Relaxed point defects in K2HgO2 (I4/mmm)

Each is one defect in a periodic cell, named by the atoms that it adds and removes. Nearby atoms may have rearranged, and its site needn't be the most stable one. Unless it was free, the lattice is the bulk crystal's, which may come from another functional.

One interstitial O atom (Hg25K50O51, charge -2), relaxed in r2SCAN:
126
Lattice="0 0 -13.9557 -9.7464 -9.7464 -6.9778 -9.7464 9.7464 -6.9778" pbc="T T T"
K -15.608 0.002 -23.309
K -15.556 3.931 -23.252
O -13.668 5.815 -22.954
O -13.636 -5.822 -22.916
O -17.527 -1.951 -22.916
O -13.639 -1.951 -22.915
O -17.537 1.95 -22.916
O -13.635 1.921 -22.916
Hg -13.64 -5.824 -20.934
Hg -9.751 -5.825 -20.934
Hg -13.649 -1.949 -20.934
Hg -13.639 1.926 -20.934
Hg -9.75 1.926 -20.934
Hg -13.519 5.97 -20.934
Hg -9.868 5.969 -20.933
O -13.645 -5.818 -18.953
O -9.755 -5.82 -18.952
O -17.534 -1.948 -18.953
O -13.647 -1.948 -18.953
O -9.752 -1.948 -18.952
O -13.644 1.922 -18.953
O -9.753 1.923 -18.952
O -9.722 -9.714 -18.915
O -9.719 5.817 -18.915
K -7.833 -7.83 -18.616
K -11.698 -3.905 -18.574
K -7.781 -3.901 -18.558
K -15.615 0.004 -18.557
K -11.698 0.009 -18.574
K -7.781 0.003 -18.558
K -7.831 3.933 -18.615
K -11.699 3.968 -18.625
K -7.871 7.798 -18.629
K -9.739 -5.868 -16.332
K -13.648 -1.951 -16.315
K -9.733 -1.951 -16.314
K -5.772 -1.951 -16.262
K -17.573 1.914 -16.275
K -5.811 1.914 -16.273
K -13.644 1.965 -16.332
K -9.738 1.966 -16.332
K -5.862 5.844 -16.331
K -13.625 5.861 -16.339
K -9.76 5.863 -16.339
K -9.76 9.728 -16.339
O -19.459 0.028 -15.975
O -3.923 0.03 -15.977
O -11.691 -7.785 -15.937
O -15.562 -3.895 -15.937
O -11.69 -3.899 -15.937
O -7.819 -3.896 -15.938
O -15.562 -0.007 -15.937
O -11.69 -0.003 -15.937
O -7.819 -0.006 -15.937
O -15.593 3.893 -15.938
O -11.691 3.883 -15.938
O -7.79 3.895 -15.938
O -11.692 7.795 -15.921
Hg -7.799 -7.8 -13.957
Hg -15.571 -3.894 -13.955
Hg -11.696 -3.903 -13.956
Hg -7.819 -3.894 -13.956
O -1.954 -1.949 -13.956
Hg -3.774 -0.123 -13.957
Hg -0.124 -0.123 -13.956
Hg -15.571 -0.005 -13.956
Hg -11.696 0.004 -13.956
Hg -7.819 -0.005 -13.956
Hg -11.695 3.898 -13.957
Hg -7.799 3.901 -13.956
Hg -7.797 7.797 -13.957
O -11.7 -7.783 -11.975
O -7.799 -7.794 -11.975
O -15.572 -3.892 -11.974
O -11.701 -3.896 -11.975
O -7.829 -3.893 -11.975
O -15.572 -0.004 -11.974
O -11.701 0 -11.975
O -7.828 -0.004 -11.975
O -11.699 3.886 -11.976
O -7.799 3.897 -11.975
O -3.932 -3.929 -11.937
O -3.933 0.032 -11.938
K -9.747 -5.865 -11.58
K -5.818 -5.815 -11.638
K -13.656 -1.948 -11.597
K -9.743 -1.948 -11.598
K -5.78 -1.949 -11.648
K -5.817 1.918 -11.638
K -1.954 1.881 -11.647
K -13.652 1.968 -11.581
K -9.747 1.968 -11.58
K -5.869 5.846 -11.579
K -9.765 5.865 -11.573
K -1.953 -1.947 -11.535
K -7.775 -3.903 -9.355
K -7.775 0.001 -9.355
K -3.879 -0.018 -9.361
K -3.898 3.879 -9.355
K -11.689 7.797 -9.399
K -11.693 -3.908 -9.337
K -11.693 0.006 -9.337
K -7.825 3.929 -9.298
K -11.691 3.967 -9.288
K -7.864 7.796 -9.285
O -9.746 -5.822 -8.959
O -9.743 -1.951 -8.959
O -5.856 -1.952 -8.958
O -9.745 1.92 -8.959
O -5.846 1.95 -8.959
O -9.71 5.814 -8.996
Hg -5.845 -5.846 -6.978
Hg -5.847 -1.95 -6.977
Hg -9.742 -1.95 -6.978
Hg -1.949 -1.95 -6.978
Hg -5.845 1.945 -6.978
Hg -1.949 1.949 -6.978
O -5.854 -5.849 -4.996
O -5.863 -1.949 -4.996
O -1.952 -1.948 -5.013
O -5.854 1.952 -4.996
K -3.884 -3.881 -4.597
K -3.884 -0.016 -4.598
K -0.019 -0.015 -4.596
K -3.906 3.882 -4.603
K -1.945 1.879 -2.309
